Relaxed structures from a DFT study of these cases:
- MoF6 adsorbed on a full inhibitor layer of trimethoxy(propyl)silane (bound by Si(nPr)(OMe)3 + H* → SiC5H13O2* + CH4O; 2.8 per nm²) on amorphous SiO2 with 4.1 OH per nm²
- the reaction O-[C5H13O2Si]* + MoF6 → O-MoF5* + [C5H13O2Si]F at a full inhibitor layer of trimethoxy(propyl)silane (bound by Si(nPr)(OMe)3 + H* → SiC5H13O2* + CH4O; 2.8 per nm²) on amorphous SiO2 with 4.1 OH per nm²
- the reaction MoF6 → MoF5* + F* at a full inhibitor layer of trimethoxy(propyl)silane (bound by Si(nPr)(OMe)3 + H* → SiC5H13O2* + CH4O; 2.8 per nm²) on amorphous SiO2 with 4.1 OH per nm²
- the reaction O-H* + MoF6 → O-MoF5* + HF at a full inhibitor layer of trimethoxy(propyl)silane (bound by Si(nPr)(OMe)3 + H* → SiC5H13O2* + CH4O; 2.8 per nm²) on amorphous SiO2 with 4.1 OH per nm²
- MoF6 adsorbed on a full inhibitor layer of trimethoxy(propyl)silane (bound by Si(nPr)(OMe)3 + H* → SiC5H13O2* + CH4O; 2.8 per nm²), less one molecule per cell, on amorphous SiO2 with 4.1 OH per nm²
- the reaction MoF6 → MoF5* + F* at a full inhibitor layer of trimethoxy(propyl)silane (bound by Si(nPr)(OMe)3 + H* → SiC5H13O2* + CH4O; 2.8 per nm²), less one molecule per cell, on amorphous SiO2 with 4.1 OH per nm²
- the reaction O-H* + MoF6 → O-MoF5* + HF at a full inhibitor layer of trimethoxy(propyl)silane (bound by Si(nPr)(OMe)3 + H* → SiC5H13O2* + CH4O; 2.8 per nm²), less one molecule per cell, on amorphous SiO2 with 4.1 OH per nm²
- the reaction O-[C5H13O2Si]* + MoF6 → O-MoF5* + [C5H13O2Si]F at a full inhibitor layer of trimethoxy(propyl)silane (bound by Si(nPr)(OMe)3 + H* → SiC5H13O2* + CH4O; 2.8 per nm²), less one molecule per cell, on amorphous SiO2 with 4.1 OH per nm²

They can include metastable forms and reference structures, such as a clean host or a free molecule. Learned potentials proposed many of the starting structures, and made any amorphous part.

A slab (C15H48O66Si32), relaxed in r2SCAN+rVV10 with the first 34 atoms held:
161
Lattice="12.0481 0 0 -0.1842 12.0409 0 0 0 30" pbc="T T F"
H 6.495 8.504 6
H 1.397 2.37 6.221
H 5.891 4.253 6.189
H 11.44 11.547 6.235
O 0.269 11.591 6.618
O 0.771 2.226 6.933
O 8.161 3.645 7.092
H 10.633 4.226 7.212
Si 6.606 3.958 7.436
Si 6.571 8.685 7.449
Si 0.771 0.764 7.654
O 7.192 10.182 7.744
H 2.94 4.14 7.884
Si 9.444 3.98 8.027
O 5.941 2.668 8.148
O 7.549 7.546 8.092
O 5.076 8.57 8.086
O 2.237 0.405 8.21
O 6.488 5.182 8.481
O 9.145 0.083 8.704
O 11.695 0.874 8.784
O 9.067 5.368 8.81
O 3.884 10.753 8.875
O 9.703 2.679 8.951
Si 7.654 6.183 8.968
Si 7.948 10.878 9.001
Si 3.326 0.06 9.346
Si 10.2 1.178 9.301
Si 4.285 9.267 9.312
O 8.806 9.659 9.647
O 2.968 8.441 9.835
O 6.863 11.426 10.101
O 5.329 9.28 10.562
O 2.308 11.819 10.685
Si 3.02 4.297 9.327
O 3.042 5.891 9.479
O 4.474 1.157 9.659
Si 5.367 2.507 9.669
O 4.377 3.731 9.994
O 1.787 3.608 10.126
O 7.291 6.46 10.513
Si 2.856 7.028 10.576
O 6.524 2.603 10.813
O 10.346 1.098 10.901
Si 9.173 9.454 11.217
O 1.397 6.815 11.254
O 11.712 3.292 11.543
O 10.655 10.001 11.461
Si 1.278 3.334 11.64
O 4.111 7.057 11.615
O 9.002 7.939 11.734
Si 7.106 11.475 11.719
O 9.031 3.159 11.769
Si 10.448 2.359 11.924
Si 4.978 8.411 11.93
Si 7.605 2.414 12.012
Si 7.66 7.053 11.963
Si 1.963 0.318 12.103
O 7.969 0.843 12.053
O 8.146 10.322 12.102
O 1.947 1.949 12.197
O 0.271 11.859 12.267
O 6.404 7.941 12.526
O 1.687 4.6 12.604
Si 1.151 6.139 12.707
Si 11.423 10.614 12.734
O 5.881 11.327 12.78
O 4.013 9.291 12.894
O 7.961 5.875 13.01
O 0.329 9.392 13.199
O 2.669 11.635 13.246
O 11.681 6.158 13.282
O 10.767 1.805 13.399
O 7.104 2.738 13.519
O 1.91 7.18 13.72
Si 3.317 10.321 13.937
O 10.407 11.216 13.856
Si 1.122 8.505 14.29
Si 5.905 11.316 14.428
Si 10.356 0.675 14.475
O 9.345 4.176 14.491
Si 8.566 5.606 14.486
H 3.79 3.183 14.829
H 1.381 3.495 14.796
Si 11.242 6.555 14.818
O 9.654 6.776 14.83
O 8.822 0.986 14.865
Si 7.455 1.887 14.887
O 2.25 9.506 14.869
O 4.438 10.858 14.948
O 6.303 0.749 15.014
H 3.524 4.899 15.037
H 4.18 7.246 14.96
O 6.937 10.222 15.014
H 10.04 4.087 15.154
O -0.017 7.914 15.283
C 3.388 3.929 15.523
O 7.394 5.535 15.597
C 1.895 3.657 15.749
H 6.873 6.358 15.747
H 2.58 0.725 15.85
O 11.324 0.824 15.754
O 11.642 5.366 15.838
O 5.966 7.81 15.823
C 4.578 7.495 15.944
H 7.336 3.77 16.096
O 7.388 2.804 16.2
H 9.264 10.321 16.249
H 1.774 2.726 16.308
Si 6.743 9.184 16.277
H 4.013 8.335 16.35
H 4.461 6.636 16.603
H 10.217 8.877 16.591
H 5.226 4.139 16.664
Si 0.938 4.929 16.687
O 8.19 8.583 16.67
C 4.18 3.883 16.824
H 2.078 11.284 16.776
C 2.426 0.321 16.855
O 1.902 6.225 16.947
C 9.317 9.422 16.868
Si 11.826 0.503 17.269
H 4.153 2.882 17.261
H 3.326 0.505 17.443
H 1.591 8.213 17.386
O 11.6 10.911 17.42
H 8.907 0.799 17.513
O 1.328 0.969 17.497
H 3.771 4.581 17.559
H 4.843 10.106 17.552
H 6.254 11.123 17.641
C 5.929 10.075 17.696
C 1.632 7.247 17.893
H 9.383 9.717 17.917
O 0.293 4.413 18.096
H 10.745 2.438 18.236
H 0.682 7.084 18.41
C 9.315 0.831 18.528
C 10.752 1.372 18.494
H 6.319 7.386 18.55
H 2.435 7.27 18.635
H 11.738 9.251 18.596
C -0.089 10.316 18.656
H 1.641 3.032 18.878
H 0.979 10.447 18.865
H 9.137 11.835 18.885
H 8.34 2.693 19.029
H 4.732 7.959 19.07
C 6.264 9.494 19.077
C 1.105 3.94 19.165
C 5.807 8.051 19.25
H 7.345 9.55 19.243
H 7.38 1.267 19.418
C 8.395 1.67 19.405
H 11.202 1.314 19.493
H 1.825 4.702 19.48
H 11.388 10.742 19.489
H 5.804 10.118 19.851
H 0.448 3.712 20.004
H 6.009 7.688 20.258
H 8.76 1.704 20.435

A slab (C10F5H35MoO64Si31), relaxed in r2SCAN+rVV10 with the first 34 atoms held:
146
Lattice="12.0481 0 0 -0.1842 12.0409 0 0 0 27.5" pbc="T T F"
H 6.495 8.504 6
H 1.397 2.37 6.221
H 5.891 4.253 6.189
H 11.44 11.547 6.235
O 0.269 11.591 6.618
O 0.771 2.226 6.933
O 8.161 3.645 7.092
H 10.633 4.226 7.212
Si 6.606 3.958 7.436
Si 6.571 8.685 7.449
Si 0.771 0.764 7.654
O 7.192 10.182 7.743
H 2.94 4.14 7.884
Si 9.444 3.98 8.027
O 5.941 2.668 8.148
O 7.549 7.546 8.092
O 5.076 8.57 8.086
O 2.237 0.405 8.21
O 6.488 5.182 8.481
O 9.145 0.083 8.704
O 11.695 0.874 8.784
O 9.067 5.368 8.81
O 3.884 10.753 8.875
O 9.703 2.679 8.951
Si 7.654 6.183 8.968
Si 7.948 10.878 9
Si 3.326 0.06 9.347
Si 10.2 1.178 9.301
Si 4.285 9.267 9.312
O 8.806 9.659 9.647
O 2.968 8.441 9.835
O 6.863 11.426 10.101
O 5.329 9.28 10.562
O 2.308 11.819 10.685
Si 3.016 4.302 9.332
O 3.039 5.897 9.48
O 4.474 1.159 9.66
Si 5.366 2.51 9.666
O 4.376 3.734 9.992
O 1.79 3.629 10.155
O 7.294 6.471 10.51
Si 2.863 7.029 10.586
O 6.534 2.619 10.795
O 10.356 1.103 10.901
Si 9.194 9.463 11.211
O 1.42 6.793 11.296
O 10.681 10.005 11.439
O 11.728 3.287 11.577
O 4.126 7.058 11.615
Si 1.295 3.33 11.67
O 9.018 7.948 11.731
Si 7.118 11.478 11.719
O 9.044 3.166 11.775
Si 10.456 2.356 11.936
Si 4.986 8.417 11.933
O 7.97 0.856 12.035
Si 7.61 2.426 11.995
Si 7.669 7.069 11.955
Si 1.992 0.314 12.116
O 8.173 10.336 12.096
O 1.972 1.945 12.203
O 0.302 11.854 12.305
O 6.418 7.955 12.526
O 1.709 4.578 12.661
Si 11.432 10.613 12.728
Si 1.188 6.12 12.755
O 5.911 11.318 12.796
O 4.024 9.29 12.896
O 7.974 5.887 12.995
O 0.319 9.375 13.2
O 2.733 11.644 13.233
O 11.709 6.113 13.336
O 10.751 1.79 13.41
O 7.086 2.753 13.494
O 1.923 7.181 13.759
O 10.378 11.202 13.82
Si 3.349 10.331 13.949
Si 1.141 8.528 14.297
Si 5.933 11.325 14.446
Si 10.313 0.649 14.467
O 9.383 4.273 14.534
Si 8.537 5.658 14.491
O 8.776 0.986 14.83
Si 11.201 6.631 14.792
O 9.623 6.863 14.785
Si 7.421 1.893 14.857
O 2.274 9.515 14.858
O 6.253 0.784 15.001
H 3.086 1.856 15.021
O 4.487 10.818 14.964
H 4.292 7.449 15.085
O 7.019 10.296 15.051
H 1.46 2.541 15.24
O -0.002 7.925 15.291
H 9.409 3.801 15.376
O 7.368 5.612 15.599
C 2.252 1.951 15.717
O 11.199 0.757 15.798
H 6.916 6.463 15.819
H 9.925 9.657 15.77
O 1.801 0.644 16.042
O 11.573 5.515 15.969
O 6.084 7.921 15.992
O 7.454 2.863 16.138
H 7.17 3.788 16.06
C 4.682 7.673 16.079
Si 6.899 9.306 16.366
H 4.148 8.534 16.483
H 2.596 2.476 16.612
Si 0.382 0.246 16.738
H 4.516 6.813 16.731
O 8.351 8.694 16.717
O 0.172 10.651 16.741
C 9.55 9.454 16.772
F 10.525 3.418 17.108
H 10.294 8.873 17.316
H 9.403 10.405 17.295
H 0.863 8.867 17.462
H 2.07 10.174 17.46
C 1.017 9.931 17.635
F 0.933 4.093 17.726
Mo 11.36 4.966 17.693
H 5.082 10.315 17.69
H 6.529 11.28 17.711
H 9.504 0.725 17.767
F 9.734 5.823 17.774
C 6.171 10.246 17.792
F 0.133 6.476 18.359
C 0.188 0.865 18.475
H 0.132 1.955 18.5
H 6.492 7.554 18.665
H 0.766 10.152 18.677
C 9.692 0.84 18.837
H 1.124 0.615 18.991
H 9.64 1.907 19.057
H 10.845 11.217 19.113
C 11.043 0.264 19.245
C 6.546 9.668 19.166
H 4.956 8.192 19.265
H 7.635 9.683 19.276
H 8.881 0.348 19.38
F 11.049 4.406 19.427
C 6.043 8.246 19.381
H 6.148 10.319 19.95
H 11.19 0.434 20.316
H 6.288 7.887 20.381

A molecule (C5FH13O2Si), relaxed in r2SCAN+rVV10:
22
C5FH13O2Si
Si -0.867 0.372 0.398
C 1.527 -0.986 -1.587
C 0.355 -0.184 -2.139
C -0.926 -0.337 -1.306
H 1.793 -0.662 -0.579
H 1.282 -2.05 -1.539
H 2.411 -0.878 -2.217
H 0.626 0.874 -2.191
H 0.153 -0.501 -3.166
H -1.767 0.149 -1.813
H -1.202 -1.397 -1.233
C -0.075 -1.707 1.909
O 0.117 -0.374 1.46
H 0.179 -2.423 1.122
H -1.107 -1.876 2.227
H 0.586 -1.877 2.759
C -0.139 2.746 1.431
O -0.391 1.915 0.304
H -1.056 2.919 1.999
H 0.609 2.295 2.087
H 0.235 3.701 1.065
F -2.343 0.281 1.009
